Relaxed structures: Pm-3m TbHg(110) on Pm-3m Sc3InN(100)

6 cells of TbHg(110) on 6 of Sc3InN(100), with [1-12] along [010]; the film is strained by +4.4% and −1.6% in the plane and −0.8% along its normal. The learned potential PET-MAD placed the film on the substrate, for up to three pairs of terminations. DFT then relaxed up to 6 Å on each side of the interface, with the rest of the substrate held and the rest of the film rigid, and the same atoms of each slab alone.

The interface (30 Hg, 18 In, 18 N, 54 Sc and 30 Tb atoms), relaxed in r2SCAN+rVV10:
150
Lattice="8.9061 0 0 0 13.3591 0 0 0 38.4" pbc="T T F"
Sc 2.228 2.226 7.175
Sc 6.681 2.226 7.175
Sc 2.228 6.679 7.175
Sc 6.681 6.679 7.175
Sc 2.228 11.132 7.175
Sc 6.681 11.132 7.175
In 4.452 4.449 7.262
In 8.905 4.449 7.262
In 4.452 8.902 7.262
In 8.905 8.902 7.262
In 4.452 13.355 7.262
In 8.905 13.355 7.262
Sc 0.002 2.224 9.342
Sc 4.455 2.224 9.342
Sc 2.229 4.449 9.343
Sc 6.682 4.449 9.343
Sc 0.002 6.677 9.342
Sc 4.455 6.677 9.342
Sc 2.229 8.902 9.343
Sc 6.682 8.902 9.343
Sc 0.002 11.13 9.342
Sc 4.455 11.13 9.342
Sc 2.229 13.355 9.343
Sc 6.682 13.355 9.343
N 2.226 2.222 9.356
N 6.679 2.222 9.356
N 2.226 6.675 9.356
N 6.679 6.675 9.356
N 2.226 11.128 9.356
N 6.679 11.128 9.356
Sc 2.229 2.228 11.567
Sc 6.682 2.228 11.567
In 0 4.45 11.604
In 4.453 4.45 11.604
Sc 2.229 6.681 11.567
Sc 6.682 6.681 11.567
In 0 8.903 11.604
In 4.453 8.903 11.604
Sc 2.229 11.134 11.567
Sc 6.682 11.134 11.567
In 0 13.356 11.604
In 4.453 13.356 11.604
Sc 2.227 0 13.788
Sc 6.679 0 13.788
Sc 0 2.227 13.788
N 2.227 2.227 13.788
Sc 4.453 2.227 13.788
N 6.679 2.227 13.788
Sc 2.227 4.453 13.788
Sc 6.679 4.453 13.788
Sc 0 6.679 13.788
N 2.227 6.679 13.788
Sc 4.453 6.679 13.788
N 6.679 6.679 13.788
Sc 2.227 8.906 13.788
Sc 6.679 8.906 13.788
Sc 0 11.133 13.788
N 2.227 11.133 13.788
Sc 4.453 11.133 13.788
N 6.679 11.133 13.788
In 0.013 0.005 16.001
In 4.449 0.019 16.023
Sc 6.658 2.236 16.023
Sc 2.244 2.251 16.037
In 4.447 4.446 16.033
In 0.003 4.474 16.021
Sc 2.214 6.676 15.991
Sc 6.684 6.685 16.031
In 0.01 8.887 16.01
In 4.455 8.906 16.002
Sc 2.232 11.12 16.018
Sc 6.689 11.13 15.964
N 6.701 11.129 18.043
N 2.238 6.689 18.109
N 6.698 2.264 18.248
Sc 8.904 2.27 18.158
Sc 6.659 4.474 18.243
N 6.649 6.661 18.247
Sc 0.02 11.066 18.241
N 2.239 11.129 18.224
Sc 4.479 11.17 18.247
Sc 6.698 0.011 18.256
N 2.206 2.233 18.281
Sc 4.43 6.699 18.264
Sc 2.243 8.9 18.311
Sc 6.72 8.888 18.259
Sc 2.218 13.341 18.278
Sc 4.454 2.181 18.39
Sc 2.244 4.506 18.361
Sc 0.002 6.7 18.382
Hg 4.51 9.037 20.225
Hg 0.001 13.341 20.281
Hg 4.481 4.239 20.529
Hg 8.865 4.696 20.542
Hg 6.866 11.079 20.464
Tb 1.994 2.286 20.706
Tb 6.926 2.314 20.695
Tb 6.41 6.612 20.731
Tb 2.219 11.144 20.69
Hg 2.512 6.766 20.948
Tb 8.869 8.743 21.17
Tb 4.726 13.245 21.191
Tb 3.744 8.586 23.19
Tb 0.836 6.2 23.321
Tb 0.935 13.307 23.313
Hg 0.75 3.089 23.403
Hg 3.925 5.41 23.38
Tb 6.802 10.944 23.358
Hg 6.833 0.958 23.455
Tb 3.925 2.202 23.518
Tb 6.814 4.341 23.466
Hg 6.796 7.682 23.517
Hg 3.78 11.802 23.547
Hg 0.934 10.108 23.553
Hg 2.401 0.867 25.996
Tb 8.338 1.98 25.996
Hg 5.369 3.093 25.996
Tb 2.401 4.206 25.996
Hg 8.338 5.32 25.996
Tb 5.369 6.433 25.996
Hg 2.401 7.546 25.996
Tb 8.338 8.659 25.996
Hg 5.369 9.773 25.996
Tb 2.401 10.886 25.996
Hg 8.338 11.999 25.996
Tb 5.369 13.113 25.996
Hg 6.857 0.86 28.594
Tb 3.893 1.976 28.586
Hg 0.92 3.087 28.594
Tb 6.861 4.202 28.586
Hg 3.888 5.314 28.594
Tb 0.924 6.429 28.586
Hg 6.857 7.54 28.594
Tb 3.893 8.655 28.586
Hg 0.92 9.767 28.594
Tb 6.861 10.882 28.586
Hg 3.888 11.993 28.594
Tb 0.924 13.108 28.586
Tb 8.343 1.967 31.124
Tb 2.405 4.193 31.124
Tb 5.374 6.42 31.124
Tb 8.343 8.646 31.124
Tb 2.405 10.873 31.124
Tb 5.374 13.099 31.124
Hg 2.407 0.862 31.184
Hg 5.375 3.088 31.184
Hg 8.344 5.315 31.184
Hg 2.407 7.541 31.184
Hg 5.375 9.768 31.184
Hg 8.344 11.994 31.184

The strained slab of Pm-3m TbHg(110) alone (30 Hg and 30 Tb atoms), relaxed in r2SCAN+rVV10:
60
Lattice="8.9061 0 0 0 13.3591 0 0 0 24" pbc="T T F"
Tb 8.349 2.066 6.947
Tb 2.412 4.293 6.947
Tb 5.381 6.519 6.947
Tb 8.349 8.746 6.947
Tb 2.412 10.972 6.947
Tb 5.381 13.199 6.947
Hg 2.412 0.954 6.954
Hg 5.381 3.181 6.954
Hg 8.35 5.407 6.954
Hg 2.412 7.634 6.954
Hg 5.381 9.86 6.954
Hg 8.35 12.087 6.954
Hg 6.865 0.954 9.408
Hg 0.928 3.181 9.408
Hg 3.896 5.407 9.408
Hg 6.865 7.634 9.408
Hg 0.928 9.861 9.408
Hg 3.896 12.087 9.408
Tb 3.896 2.068 9.465
Tb 6.865 4.294 9.465
Tb 0.927 6.521 9.465
Tb 3.896 8.747 9.465
Tb 6.865 10.974 9.465
Tb 0.927 13.2 9.465
Hg 2.41 0.956 11.999
Tb 8.347 2.069 11.999
Hg 5.379 3.182 11.999
Tb 2.41 4.296 11.999
Hg 8.347 5.409 11.999
Tb 5.379 6.522 11.999
Hg 2.41 7.635 11.999
Tb 8.347 8.749 11.999
Hg 5.379 9.862 11.999
Tb 2.41 10.975 11.999
Hg 8.347 12.088 11.999
Tb 5.379 13.202 11.999
Hg 6.866 0.95 14.598
Tb 3.902 2.065 14.589
Hg 0.929 3.176 14.598
Tb 6.871 4.292 14.589
Hg 3.898 5.403 14.598
Tb 0.933 6.518 14.589
Hg 6.866 7.629 14.598
Tb 3.902 8.745 14.589
Hg 0.929 9.856 14.598
Tb 6.871 10.971 14.589
Hg 3.898 12.082 14.598
Tb 0.933 13.198 14.589
Tb 8.352 2.056 17.127
Tb 2.415 4.283 17.127
Tb 5.384 6.509 17.127
Tb 8.352 8.736 17.127
Tb 2.415 10.962 17.127
Tb 5.384 13.189 17.127
Hg 2.416 0.951 17.188
Hg 5.385 3.178 17.188
Hg 8.353 5.404 17.188
Hg 2.416 7.631 17.188
Hg 5.385 9.857 17.188
Hg 8.353 12.084 17.188

The interface (30 Hg, 18 In, 18 N, 54 Sc and 30 Tb atoms), relaxed in r2SCAN+rVV10:
150
Lattice="8.9061 0 0 0 13.3591 0 0 0 38.4" pbc="T T F"
Sc 4.452 2.221 7.13
Sc 8.905 2.221 7.13
Sc 2.227 4.449 7.13
Sc 6.68 4.449 7.13
Sc 4.452 6.674 7.13
Sc 8.905 6.674 7.13
Sc 2.227 8.902 7.13
Sc 6.68 8.902 7.13
Sc 4.452 11.127 7.13
Sc 8.905 11.127 7.13
Sc 2.227 13.355 7.13
Sc 6.68 13.355 7.13
N 2.226 2.219 7.237
N 6.679 2.219 7.237
N 2.226 6.672 7.237
N 6.679 6.672 7.237
N 2.226 11.125 7.237
N 6.679 11.125 7.237
Sc 2.229 2.228 9.42
Sc 6.682 2.228 9.42
In 0.002 4.45 9.394
In 4.455 4.45 9.394
Sc 2.229 6.681 9.42
Sc 6.682 6.681 9.42
In 0.002 8.903 9.394
In 4.455 8.903 9.394
Sc 2.229 11.134 9.42
Sc 6.682 11.134 9.42
In 0.002 13.356 9.394
In 4.455 13.356 9.394
Sc 2.227 0 11.641
Sc 6.679 0 11.641
Sc 0 2.227 11.641
N 2.227 2.227 11.641
Sc 4.453 2.227 11.641
N 6.679 2.227 11.641
Sc 2.227 4.453 11.641
Sc 6.679 4.453 11.641
Sc 0 6.679 11.641
N 2.227 6.679 11.641
Sc 4.453 6.679 11.641
N 6.679 6.679 11.641
Sc 2.227 8.906 11.641
Sc 6.679 8.906 11.641
Sc 0 11.133 11.641
N 2.227 11.133 11.641
Sc 4.453 11.133 11.641
N 6.679 11.133 11.641
In 0 4.453 13.847
In 4.453 4.453 13.817
In 0.003 0.004 13.871
Sc 2.215 2.212 13.855
Sc 6.709 2.21 13.863
Sc 2.196 6.696 13.863
Sc 6.69 6.694 13.854
In 4.438 8.928 13.863
In 8.903 8.902 13.871
Sc 2.223 11.13 13.88
Sc 6.683 11.135 13.88
In 4.467 13.338 13.863
Sc 4.491 2.189 16.006
Sc 2.221 4.457 16.003
Sc 6.683 4.45 16.003
Sc 4.414 6.718 16.007
Sc 2.23 0.006 16.099
Sc 6.726 0.015 16.145
N 2.25 2.227 16.056
N 6.707 2.228 16.092
N 2.197 6.679 16.092
N 6.655 6.679 16.055
Sc 2.178 8.891 16.144
Sc 6.675 8.9 16.098
Sc -0.001 11.133 16.091
N 2.219 11.125 16.109
Sc 4.452 11.132 16.146
N 6.686 11.14 16.109
Sc 0.02 2.267 16.163
Sc 8.885 6.639 16.162
In 4.453 4.454 17.914
Sc 2.463 2.301 18.243
Sc 6.443 6.609 18.242
In 0.064 0.103 18.318
In 8.904 4.453 18.337
In 8.839 8.802 18.316
In 4.361 8.946 18.294
Sc 6.76 11.074 18.329
Sc 2.144 11.191 18.329
In 4.543 13.318 18.295
Sc 6.618 2.341 18.37
Sc 2.286 6.564 18.371
Hg 4.143 1.276 20.882
Tb 4.447 4.444 20.933
Hg 4.752 7.617 20.879
Tb 1.799 8.963 20.949
Hg 7.501 9.914 20.947
Tb 4.45 11.13 20.911
Hg 1.393 12.338 20.949
Tb 7.098 13.296 20.95
Tb 1.038 2.184 21.024
Hg 7.323 3.594 21.005
Hg 1.574 5.298 20.999
Tb 7.858 6.709 21.029
Tb 5.963 2.212 23.443
Tb 2.933 6.68 23.438
Tb 2.985 0.036 23.492
Hg 2.972 3.37 23.521
Hg 5.923 5.519 23.521
Tb 5.91 8.854 23.491
Tb 8.9 11.126 23.502
Hg 8.864 0.956 23.553
Hg 0.033 7.939 23.554
Hg 2.97 10.081 23.584
Hg 5.928 12.169 23.584
Tb 8.902 4.446 23.66
Hg 4.447 1.107 26.074
Tb 1.479 2.22 26.074
Hg 7.416 3.334 26.074
Tb 4.447 4.447 26.074
Hg 1.479 5.56 26.074
Tb 7.416 6.673 26.074
Hg 4.447 7.787 26.074
Tb 1.479 8.9 26.074
Hg 7.416 10.013 26.074
Tb 4.447 11.127 26.074
Hg 1.479 12.24 26.074
Tb 7.416 13.353 26.074
Hg 8.904 1.101 28.672
Tb 5.939 2.216 28.664
Hg 2.966 3.328 28.672
Tb 0.002 4.443 28.664
Hg 5.935 5.554 28.672
Tb 2.971 6.67 28.664
Hg 8.904 7.781 28.672
Tb 5.939 8.896 28.664
Hg 2.966 10.007 28.672
Tb 0.002 11.123 28.664
Hg 5.935 12.234 28.672
Tb 2.971 13.349 28.664
Tb 1.484 2.207 31.202
Tb 4.452 4.434 31.202
Tb 7.421 6.66 31.202
Tb 1.484 8.887 31.202
Tb 4.452 11.113 31.202
Tb 7.421 13.34 31.202
Hg 4.453 1.103 31.262
Hg 7.422 3.329 31.262
Hg 1.485 5.556 31.262
Hg 4.453 7.782 31.262
Hg 7.422 10.008 31.262
Hg 1.485 12.235 31.262
